Relaxed structures from a DFT study of N on O's site next to Si on Ga's site in InGaZnO4 (P2/m); Ga and Zn ordered in rows

They can include metastable forms, forms that only their symmetry keeps from distorting, and reference structures, such as a clean host or a free molecule. Many lattices were held, and may come from another functional. Learned potentials proposed many of the starting structures, and made any amorphous part.

A supercell with the defect (11 Ga, 12 In, 1 N, 47 O, 1 Si and 12 Zn atoms), relaxed in r2SCAN:
84
Lattice="1.6403 4.7527 -8.5799 1.5974 -6.6892 -8.6074 -9.9304 5.6838 -0.0275" pbc="T T T"
Ga -1.782 0.927 -17.181
O -0.158 -0.053 -16.983
O -1.762 0.933 -15.084
O -6.585 3.744 -15.003
Zn -0.079 -0.028 -14.635
Ga -5.003 2.81 -14.595
O -3.382 -0.019 -12.796
O -6.688 5.634 -12.782
O -5.14 2.772 -12.697
O 1.615 -2.863 -12.646
O -0.061 -0.028 -12.645
O -1.599 2.806 -12.59
In -3.357 3.782 -11.777
In -0.063 -1.939 -11.626
In -5.032 0.919 -11.627
In -1.703 0.919 -11.581
In 1.606 0.922 -11.648
In -6.698 3.758 -11.568
O -3.387 1.888 -10.657
O -0.085 -3.863 -10.636
O -1.771 -1.016 -10.604
O -5.006 4.716 -10.649
O -6.676 7.573 -10.642
O -5.018 -1.017 -10.518
O 1.586 -0.965 -10.478
O -6.702 1.82 -10.509
O -0.004 1.857 -10.476
O -1.704 4.74 -10.506
Si -5.024 -0.964 -8.833
Zn -0.063 -3.848 -8.655
Zn -3.431 1.796 -8.654
Zn -4.983 4.69 -8.674
Zn -6.623 7.614 -8.656
Zn -8.274 -1.006 -8.642
Zn -1.75 -0.957 -8.619
Ga -6.618 1.759 -8.552
Ga -8.318 4.693 -8.56
Ga -1.699 4.729 -8.567
Ga -0.03 1.88 -8.538
O -3.652 -1.85 -8.425
O -6.38 -1.817 -8.393
O -6.697 3.693 -8.389
O -0.05 3.773 -8.375
O -8.327 6.6 -8.358
O -0.027 -1.903 -8.265
N -5.033 0.662 -8.329
O -8.299 0.927 -8.263
O -1.649 0.976 -8.265
O -4.953 6.638 -8.271
O -3.293 3.763 -8.245
O -1.666 -0.955 -6.378
O -6.706 1.838 -6.4
O -0.055 1.869 -6.403
O -8.352 4.686 -6.447
O -1.694 4.734 -6.436
O -6.581 7.66 -6.382
O -0.005 -3.812 -6.31
O -3.261 1.91 -6.255
O -4.919 4.776 -6.3
Ga -8.305 0.904 -6.152
Zn -4.976 0.858 -6.166
Ga -0.039 -1.926 -6.137
Ga -1.667 0.941 -6.108
Zn -6.628 3.764 -6.085
Ga -3.299 3.785 -6.142
Zn -8.277 6.632 -6.068
Ga -4.962 6.665 -6.144
Zn -3.342 -1.929 -5.979
O -5.052 -1.079 -5.957
Zn 0.002 3.808 -6.018
O -0.047 -1.919 -4.19
O -1.641 0.905 -4.157
O -3.29 3.803 -4.183
O -4.962 1 -4.085
O -6.621 3.81 -4.087
O -8.238 6.632 -4.079
In -6.64 1.875 -3.083
In -3.322 1.885 -3.056
In -8.316 4.706 -3.128
In -4.946 4.737 -3.138
In -1.663 -0.967 -2.966
In -0.001 1.894 -3.041
O 0.016 -0.031 -1.996
O -4.984 2.894 -1.921

A supercell with the defect (11 Ga, 12 In, 1 N, 47 O, 1 Si and 12 Zn atoms), relaxed in HSE06:
84
Lattice="1.6403 4.7527 -8.5799 1.5974 -6.6892 -8.6074 -9.9304 5.6838 -0.0275" pbc="T T T"
O -0.165 -0.058 -16.986
O -1.766 0.929 -15.077
O -6.576 3.748 -14.988
Zn -0.076 -0.027 -14.629
Ga -5.003 2.811 -14.569
O -3.383 -0.022 -12.788
O -6.689 5.634 -12.776
O -5.122 2.78 -12.68
O 1.616 -2.863 -12.637
O -0.059 -0.026 -12.634
O -1.615 2.813 -12.578
In -3.354 3.784 -11.732
In -0.063 -1.94 -11.629
In -5.03 0.919 -11.623
In -1.703 0.919 -11.586
In 1.606 0.922 -11.647
In -6.699 3.759 -11.57
O -3.382 1.879 -10.66
O -5.014 4.72 -10.651
O -6.675 7.568 -10.658
O -0.086 -3.863 -10.648
O -1.765 -1.014 -10.618
O -5.01 -1.01 -10.524
O 1.588 -0.966 -10.485
O -6.703 1.823 -10.52
O -0.005 1.862 -10.486
O -1.695 4.742 -10.504
Si -5.028 -0.966 -8.838
Zn -0.063 -3.846 -8.662
Zn -8.274 -1.003 -8.653
Zn -3.425 1.794 -8.652
Zn -4.988 4.693 -8.671
Zn -6.622 7.612 -8.666
Zn -1.746 -0.955 -8.629
Ga -6.623 1.756 -8.565
Ga -1.7 4.728 -8.568
Ga -3.385 7.609 -8.58
Ga 1.608 -0.992 -8.541
Ga -0.032 1.879 -8.549
O -3.654 -1.856 -8.443
O -6.388 -1.819 -8.433
O -6.708 3.689 -8.395
O -0.055 3.767 -8.374
O -8.334 6.596 -8.368
O -0.022 -1.9 -8.269
N -5.042 0.665 -8.343
O -8.295 0.929 -8.267
O -1.639 0.976 -8.269
O -4.952 6.643 -8.271
O -3.289 3.769 -8.249
O -1.659 -0.951 -6.365
O -6.711 1.837 -6.392
O -0.06 1.864 -6.396
O -8.356 4.686 -6.444
O -1.7 4.731 -6.427
O -6.576 7.667 -6.367
O 0.005 -3.806 -6.303
O -3.254 1.915 -6.254
O -4.914 4.782 -6.295
Zn -4.981 0.855 -6.168
Ga -0.035 -1.923 -6.13
Ga -8.3 0.906 -6.145
Ga -1.664 0.942 -6.101
Zn -6.631 3.765 -6.076
Ga -3.298 3.787 -6.135
Zn -8.279 6.633 -6.06
Ga -4.96 6.669 -6.134
Zn -3.348 -1.928 -5.968
O -5.062 -1.086 -6.013
Zn 0.002 3.806 -6.014
O -0.045 -1.919 -4.184
O -1.646 0.908 -4.152
O -3.296 3.801 -4.176
O -4.961 0.982 -4.07
O -6.619 3.812 -4.073
O -8.237 6.632 -4.064
In -6.64 1.872 -3.09
In -3.324 1.884 -3.058
In -8.316 4.706 -3.121
In -4.945 4.737 -3.132
In -1.665 -0.967 -2.977
In -0.003 1.893 -3.042
O 0.008 -0.03 -2.013
O -4.982 2.887 -1.927

A supercell with the defect (11 Ga, 12 In, 1 N, 47 O, 1 Si and 12 Zn atoms), relaxed in PBEsol:
84
Lattice="1.6403 4.7527 -8.5799 1.5974 -6.6892 -8.6074 -9.9304 5.6838 -0.0275" pbc="T T T"
O -0.153 -0.054 -16.978
O -1.76 0.931 -15.083
O -6.588 3.743 -15.004
Zn -0.079 -0.029 -14.635
Ga -5.001 2.811 -14.6
O -3.382 -0.02 -12.793
O -6.686 5.634 -12.78
O -5.125 2.78 -12.699
O 1.616 -2.863 -12.649
O -0.062 -0.027 -12.647
O -1.608 2.81 -12.592
In -3.355 3.783 -11.757
In -0.063 -1.939 -11.627
In -5.03 0.919 -11.629
In -1.704 0.918 -11.582
In 1.606 0.923 -11.648
In -6.696 3.759 -11.571
O -3.385 1.885 -10.65
O -0.085 -3.863 -10.634
O -1.767 -1.016 -10.601
O -5.007 4.719 -10.643
O -6.675 7.572 -10.64
O -5.019 -1.013 -10.517
O 1.586 -0.965 -10.48
O -6.7 1.823 -10.513
O -0.007 1.858 -10.479
O -1.704 4.741 -10.506
Si -5.024 -0.963 -8.818
Zn -0.063 -3.847 -8.656
Zn -3.431 1.794 -8.651
Zn -4.983 4.691 -8.67
Zn -6.623 7.611 -8.658
Zn -8.277 -1.003 -8.644
Zn -1.746 -0.956 -8.619
Ga -6.619 1.763 -8.556
Ga -8.318 4.693 -8.563
Ga -1.699 4.728 -8.567
Ga -3.378 7.61 -8.576
Ga -0.031 1.88 -8.54
O -3.638 -1.855 -8.428
O -6.395 -1.823 -8.394
O -6.695 3.697 -8.386
O -0.048 3.774 -8.37
O -8.326 6.601 -8.357
O -0.027 -1.905 -8.263
N -5.034 0.678 -8.322
O -8.3 0.928 -8.263
O -1.651 0.975 -8.262
O -4.955 6.637 -8.268
O -3.295 3.761 -8.245
O -1.669 -0.957 -6.38
O -6.707 1.842 -6.398
O -0.054 1.869 -6.403
O -8.35 4.689 -6.448
O -1.693 4.734 -6.436
O -6.584 7.658 -6.383
O -0.007 -3.813 -6.311
O -3.264 1.91 -6.253
O -4.923 4.774 -6.304
Ga -8.304 0.905 -6.15
Zn -4.98 0.859 -6.17
Ga -0.038 -1.926 -6.135
Ga -1.667 0.941 -6.108
Zn -6.631 3.766 -6.082
Ga -3.3 3.785 -6.14
Zn -8.279 6.632 -6.067
Ga -4.962 6.665 -6.141
Zn -3.342 -1.933 -5.977
O -5.049 -1.081 -6.009
Zn 0.002 3.807 -6.018
O -0.047 -1.918 -4.187
O -1.642 0.905 -4.156
O -3.292 3.803 -4.181
O -4.964 0.989 -4.094
O -6.62 3.811 -4.087
O -8.238 6.633 -4.079
In -6.64 1.873 -3.087
In -3.323 1.884 -3.062
In -8.315 4.707 -3.121
In -4.947 4.737 -3.131
In -1.664 -0.967 -2.969
In -0.001 1.894 -3.041
O 0.014 -0.029 -1.994
O -4.983 2.887 -1.925

A supercell with the defect (11 Ga, 12 In, 1 N, 47 O, 1 Si and 12 Zn atoms), relaxed in RPBE:
84
Lattice="1.6403 4.7527 -8.5799 1.5974 -6.6892 -8.6074 -9.9304 5.6838 -0.0275" pbc="T T T"
O -0.157 -0.057 -16.99
O -1.761 0.928 -15.086
O -6.594 3.743 -15.009
Zn -0.083 -0.032 -14.629
Ga -5.003 2.811 -14.617
O -3.409 3.678 -14.488
O -3.382 -0.014 -12.792
O -6.687 5.634 -12.78
O -5.161 2.762 -12.711
O 1.614 -2.86 -12.643
O -0.067 -0.032 -12.645
O -1.582 2.795 -12.603
In -3.359 3.781 -11.835
In 1.605 0.923 -11.653
In -0.064 -1.939 -11.613
In -5.03 0.918 -11.623
In -1.706 0.919 -11.57
In -6.697 3.759 -11.561
O -3.39 1.904 -10.659
O -4.991 4.711 -10.66
O -0.083 -3.868 -10.627
O -1.777 -1.02 -10.593
O -6.678 7.576 -10.635
O -5.022 -1.024 -10.509
O 1.586 -0.96 -10.476
O -6.7 1.817 -10.503
O -0.003 1.852 -10.476
O -1.722 4.735 -10.52
Si -5.021 -0.961 -8.823
Zn -3.437 1.796 -8.661
Zn -4.977 4.686 -8.688
Zn -6.626 7.616 -8.654
Zn -0.066 -3.85 -8.648
Zn -8.273 -1.008 -8.639
Zn -1.754 -0.958 -8.613
Ga -6.614 1.756 -8.551
Ga -8.316 4.693 -8.561
Ga -1.704 4.725 -8.582
Ga -3.38 7.611 -8.579
Ga -0.032 1.88 -8.539
O -6.376 -1.814 -8.357
O -3.648 -1.846 -8.402
O -6.689 3.696 -8.394
O -0.049 3.776 -8.39
O -8.324 6.602 -8.356
O -0.028 -1.904 -8.272
N -5.029 0.665 -8.318
O -8.3 0.928 -8.268
O -1.655 0.981 -8.273
O -4.956 6.629 -8.284
O -3.295 3.756 -8.247
O -1.665 -0.952 -6.382
O -6.705 1.839 -6.395
O -0.053 1.874 -6.397
O -8.348 4.686 -6.439
O -1.689 4.735 -6.437
O -6.582 7.654 -6.39
O -0.012 -3.814 -6.307
O -4.919 4.774 -6.292
Zn -4.973 0.862 -6.177
O -3.262 1.91 -6.248
Ga -0.038 -1.926 -6.133
Ga -8.307 0.904 -6.148
Ga -1.664 0.944 -6.103
Zn -6.624 3.766 -6.089
Ga -3.294 3.786 -6.139
Zn -8.276 6.633 -6.067
Ga -4.962 6.662 -6.14
Zn -3.335 -1.932 -5.995
Zn 0.001 3.813 -6.01
O -0.051 -1.917 -4.188
O -1.637 0.901 -4.154
O -3.281 3.805 -4.181
O -4.963 1.023 -4.105
O -6.622 3.811 -4.093
O -8.235 6.633 -4.082
In -6.641 1.877 -3.08
In -3.322 1.885 -3.057
In -8.317 4.705 -3.131
In -4.945 4.738 -3.146
In -1.665 -0.967 -2.956
In 0.001 1.894 -3.04
O 0.023 -0.031 -1.987
O -4.984 2.9 -1.923
